Relaxed surfaces of IrCu3 (Pnma)

Miller indices refer to the conventional cell with roughly a = 4.5 Å, b = 8.5 Å, c = 5.2 Å. A slab's termination, or an adsorbate's site, needn't be the most stable one. Unless it was free, the lattice is the bulk crystal's, which may come from another functional.

A (010) slab (24 Cu and 8 Ir atoms), relaxed in r2SCAN with the first 16 atoms held:
32
Lattice="4.5264 0 0 0 5.1485 0 0 0 29.1932" pbc="T T F"
Cu 3.369 3.181 5.94
Cu 1.106 4.542 5.94
Cu 3.389 0.645 5.998
Cu 1.125 1.93 5.998
Cu 1.908 0.696 8.074
Cu 4.171 1.878 8.074
Ir 1.914 3.272 8.06
Ir 4.177 4.451 8.06
Cu 3.41 0.622 10.149
Cu 1.147 1.952 10.149
Cu 3.379 3.196 10.221
Cu 1.116 4.527 10.221
Ir 0.337 0.713 12.305
Ir 2.601 1.862 12.305
Cu 0.345 3.279 12.305
Cu 2.608 4.444 12.305
Cu 3.376 3.195 14.389
Cu 1.113 4.528 14.389
Cu 3.408 0.62 14.462
Cu 1.145 1.954 14.462
Cu 1.914 0.707 16.543
Cu 4.178 1.867 16.543
Ir 1.923 3.292 16.542
Ir 4.186 4.431 16.542
Cu 3.41 0.607 18.618
Cu 1.147 1.967 18.618
Cu 3.376 3.201 18.717
Cu 1.113 4.522 18.717
Ir 0.331 0.767 20.727
Ir 2.594 1.808 20.727
Cu 0.334 3.313 20.828
Cu 2.598 4.41 20.828

A (010) slab with H2O added as an adsorbate (48 Cu, 2 H, 16 Ir and 1 O atoms), relaxed in r2SCAN with the first 32 atoms held:
67
Lattice="4.5264 5.1485 0 -4.5264 5.1485 0 0 0 29.1932" pbc="T T F"
Cu 0.337 3.314 5.861
Cu -1.926 4.409 5.861
Cu 2.6 4.409 5.861
Cu 0.337 8.462 5.861
Ir 0.334 0.767 5.963
Ir 0.334 5.916 5.963
Ir -1.93 6.955 5.963
Ir 2.597 6.955 5.963
Cu -1.147 3.201 7.974
Cu -3.41 4.521 7.974
Cu 1.117 4.521 7.974
Cu -1.147 8.35 7.974
Cu 1.15 1.966 8.073
Cu -1.113 5.757 8.073
Cu 3.413 5.757 8.073
Cu 1.15 7.115 8.073
Cu -0.345 1.869 10.149
Ir -2.601 3.287 10.149
Ir 1.926 3.287 10.149
Ir -0.337 4.436 10.149
Cu -2.608 5.853 10.149
Cu 1.918 5.853 10.149
Cu -0.345 7.018 10.149
Ir -0.337 9.584 10.149
Cu 1.147 1.952 12.233
Cu -1.116 5.77 12.233
Cu 3.41 5.77 12.233
Cu 1.147 7.101 12.233
Cu -1.147 3.196 12.305
Cu -3.41 4.527 12.305
Cu 1.116 4.527 12.305
Cu -1.147 8.345 12.305
Ir 0.343 0.713 14.391
Cu 0.348 3.28 14.389
Cu -1.917 4.447 14.388
Cu 2.612 4.445 14.393
Ir 0.343 5.86 14.39
Ir -1.92 7.015 14.399
Ir 2.605 7.014 14.391
Cu 0.346 8.428 14.394
Cu 1.15 1.963 16.549
Cu -1.143 3.204 16.47
Cu -3.413 4.527 16.479
Cu 1.133 4.514 16.481
Cu -1.112 5.774 16.54
Cu 3.415 5.77 16.542
Cu 1.144 7.097 16.539
Cu -1.147 8.349 16.496
Cu -0.356 1.877 18.606
Ir -2.613 3.276 18.623
Ir -0.338 4.439 18.614
Cu -2.618 5.846 18.605
Cu 1.91 5.839 18.609
Cu -0.354 7.029 18.636
Ir 1.927 3.268 18.697
Ir -0.351 9.592 18.652
Cu 1.079 1.922 20.698
Cu -3.394 4.575 20.729
Cu -1.159 5.786 20.675
Cu 3.374 5.828 20.693
Cu 1.146 7.08 20.675
Cu -1.168 3.202 20.761
Cu 1.064 4.584 20.763
Cu -1.21 8.367 20.858
O -0.882 8.314 22.96
H -0.369 7.505 23.107
H -0.264 9.042 23.121

A (010) slab with H2O added as an adsorbate (48 Cu, 2 H, 16 Ir and 1 O atoms), relaxed in r2SCAN with the first 32 atoms held:
67
Lattice="4.5264 5.1485 0 -4.5264 5.1485 0 0 0 29.1932" pbc="T T F"
Cu -1.157 3.181 5.94
Cu -3.42 4.542 5.94
Cu 1.106 4.542 5.94
Cu -1.157 8.329 5.94
Cu 1.125 1.93 5.998
Cu -1.138 5.793 5.998
Cu 3.389 5.793 5.998
Cu 1.125 7.078 5.998
Cu -0.355 1.878 8.074
Ir -2.612 3.272 8.06
Ir 1.914 3.272 8.06
Ir -0.349 4.451 8.06
Cu -2.619 5.844 8.074
Cu 1.908 5.844 8.074
Cu -0.355 7.027 8.074
Ir -0.349 9.6 8.06
Cu 1.147 1.952 10.149
Cu -1.116 5.77 10.149
Cu 3.41 5.77 10.149
Cu 1.147 7.101 10.149
Cu -1.147 3.196 10.221
Cu -3.41 4.527 10.221
Cu 1.116 4.527 10.221
Cu -1.147 8.345 10.221
Ir 0.337 0.713 12.305
Cu 0.345 3.279 12.305
Cu -1.918 4.444 12.305
Cu 2.608 4.444 12.305
Ir 0.337 5.861 12.305
Ir -1.926 7.01 12.305
Ir 2.601 7.01 12.305
Cu 0.345 8.428 12.305
Cu -1.154 3.195 14.392
Cu -3.415 4.527 14.392
Cu 1.109 4.528 14.391
Cu -1.154 8.343 14.39
Cu 1.142 1.954 14.465
Cu -1.121 5.767 14.465
Cu 3.405 5.768 14.464
Cu 1.143 7.104 14.466
Cu -0.354 1.868 16.547
Ir 1.918 3.292 16.547
Ir -0.343 4.43 16.548
Cu -2.617 5.855 16.548
Cu 1.908 5.853 16.549
Cu -0.354 7.016 16.543
Ir -0.344 9.579 16.543
Ir -2.605 3.291 16.552
Cu 1.135 1.973 18.622
Cu -1.12 5.756 18.617
Cu 3.397 5.756 18.617
Cu 1.137 7.116 18.617
Cu -1.143 3.204 18.742
Cu -3.422 4.524 18.718
Cu 1.094 4.503 18.749
Cu -1.157 8.35 18.718
Ir 0.311 0.777 20.721
Ir 0.309 5.945 20.726
Ir -1.953 6.962 20.724
Ir 2.573 6.957 20.73
Cu -1.953 4.42 20.82
Cu 2.589 4.416 20.82
Cu 0.319 8.48 20.841
Cu 0.311 3.338 20.953
O 0.325 3.203 23.307
H -0.444 2.625 23.386
H 1.081 2.608 23.398

A (010) slab with NH3 added as an adsorbate (48 Cu, 3 H, 16 Ir and 1 N atoms), relaxed in r2SCAN with the first 32 atoms held:
68
Lattice="4.5264 5.1485 0 -4.5264 5.1485 0 0 0 29.1932" pbc="T T F"
Cu -1.157 3.181 5.94
Cu -3.42 4.542 5.94
Cu 1.106 4.542 5.94
Cu -1.157 8.329 5.94
Cu 1.125 1.93 5.998
Cu -1.138 5.793 5.998
Cu 3.389 5.793 5.998
Cu 1.125 7.078 5.998
Cu -0.355 1.878 8.074
Ir -2.612 3.272 8.06
Ir 1.914 3.272 8.06
Ir -0.349 4.451 8.06
Cu -2.619 5.844 8.074
Cu 1.908 5.844 8.074
Cu -0.355 7.027 8.074
Ir -0.349 9.6 8.06
Cu 1.147 1.952 10.149
Cu -1.116 5.77 10.149
Cu 3.41 5.77 10.149
Cu 1.147 7.101 10.149
Cu -1.147 3.196 10.221
Cu -3.41 4.527 10.221
Cu 1.116 4.527 10.221
Cu -1.147 8.345 10.221
Ir 0.337 0.713 12.305
Cu 0.345 3.279 12.305
Cu -1.918 4.444 12.305
Cu 2.608 4.444 12.305
Ir 0.337 5.861 12.305
Ir -1.926 7.01 12.305
Ir 2.601 7.01 12.305
Cu 0.345 8.428 12.305
Cu -1.152 3.194 14.39
Cu -3.418 4.528 14.391
Cu 1.111 4.523 14.389
Cu -1.148 8.344 14.396
Cu 1.144 1.952 14.466
Cu -1.123 5.768 14.463
Cu 3.408 5.767 14.466
Cu 1.146 7.098 14.463
Ir -2.608 3.29 16.539
Ir -0.34 4.431 16.54
Cu -0.348 7.015 16.54
Cu -0.351 1.866 16.551
Ir 1.921 3.284 16.552
Cu 1.918 5.849 16.552
Cu -2.614 5.854 16.554
Ir -0.342 9.582 16.561
Cu -1.114 5.751 18.612
Cu 1.145 7.111 18.608
Cu 1.105 1.933 18.661
Cu -1.157 3.192 18.703
Cu -3.407 4.539 18.742
Cu 1.11 4.507 18.707
Cu 3.454 5.747 18.657
Cu -1.157 8.338 18.707
Ir 0.34 5.879 20.724
Ir -1.916 6.943 20.712
Ir 2.587 6.947 20.712
Cu 0.338 3.283 20.81
Cu -1.903 4.391 20.8
Cu 2.585 4.386 20.801
Cu 0.336 8.407 20.78
Ir 0.325 0.72 20.909
N 0.387 0.474 23.032
H 0.386 9.791 23.291
H -0.431 0.928 23.424
H -3.298 6.063 23.386

A (010) slab with NH3 added as an adsorbate (48 Cu, 3 H, 16 Ir and 1 N atoms), relaxed in r2SCAN with the first 32 atoms held:
68
Lattice="4.5264 5.1485 0 -4.5264 5.1485 0 0 0 29.1932" pbc="T T F"
Cu 0.337 3.314 5.861
Cu -1.926 4.409 5.861
Cu 2.6 4.409 5.861
Cu 0.337 8.462 5.861
Ir 0.334 0.767 5.963
Ir 0.334 5.916 5.963
Ir -1.93 6.955 5.963
Ir 2.597 6.955 5.963
Cu -1.147 3.201 7.974
Cu -3.41 4.521 7.974
Cu 1.117 4.521 7.974
Cu -1.147 8.35 7.974
Cu 1.15 1.966 8.073
Cu -1.113 5.757 8.073
Cu 3.413 5.757 8.073
Cu 1.15 7.115 8.073
Cu -0.345 1.869 10.149
Ir -2.601 3.287 10.149
Ir 1.926 3.287 10.149
Ir -0.337 4.436 10.149
Cu -2.608 5.853 10.149
Cu 1.918 5.853 10.149
Cu -0.345 7.018 10.149
Ir -0.337 9.584 10.149
Cu 1.147 1.952 12.233
Cu -1.116 5.77 12.233
Cu 3.41 5.77 12.233
Cu 1.147 7.101 12.233
Cu -1.147 3.196 12.305
Cu -3.41 4.527 12.305
Cu 1.116 4.527 12.305
Cu -1.147 8.345 12.305
Ir 0.344 0.715 14.39
Cu 0.348 3.282 14.39
Cu -1.916 4.449 14.387
Cu 2.613 4.447 14.393
Ir 0.343 5.862 14.388
Ir -1.921 7.017 14.4
Ir 2.604 7.015 14.391
Cu 0.346 8.43 14.396
Cu -1.145 3.203 16.47
Cu -3.409 4.527 16.477
Cu 1.134 4.514 16.477
Cu -1.109 5.774 16.54
Cu 3.418 5.767 16.542
Cu 1.144 7.097 16.541
Cu -1.15 8.346 16.5
Cu 1.15 1.963 16.551
Cu -0.356 1.874 18.6
Ir -2.611 3.276 18.626
Ir -0.335 4.437 18.611
Cu -2.617 5.846 18.604
Cu 1.912 5.838 18.606
Cu -0.352 7.027 18.644
Ir 1.929 3.268 18.7
Ir -0.346 9.588 18.655
Cu 1.065 1.916 20.689
Cu -3.396 4.572 20.737
Cu -1.169 5.776 20.672
Cu 3.369 5.833 20.693
Cu 1.16 7.076 20.677
Cu -1.163 3.2 20.767
Cu 1.057 4.591 20.761
Cu -1.216 8.378 20.883
N -1.019 8.29 22.909
H -0.285 7.643 23.178
H -1.889 7.98 23.329
H -0.789 9.209 23.274
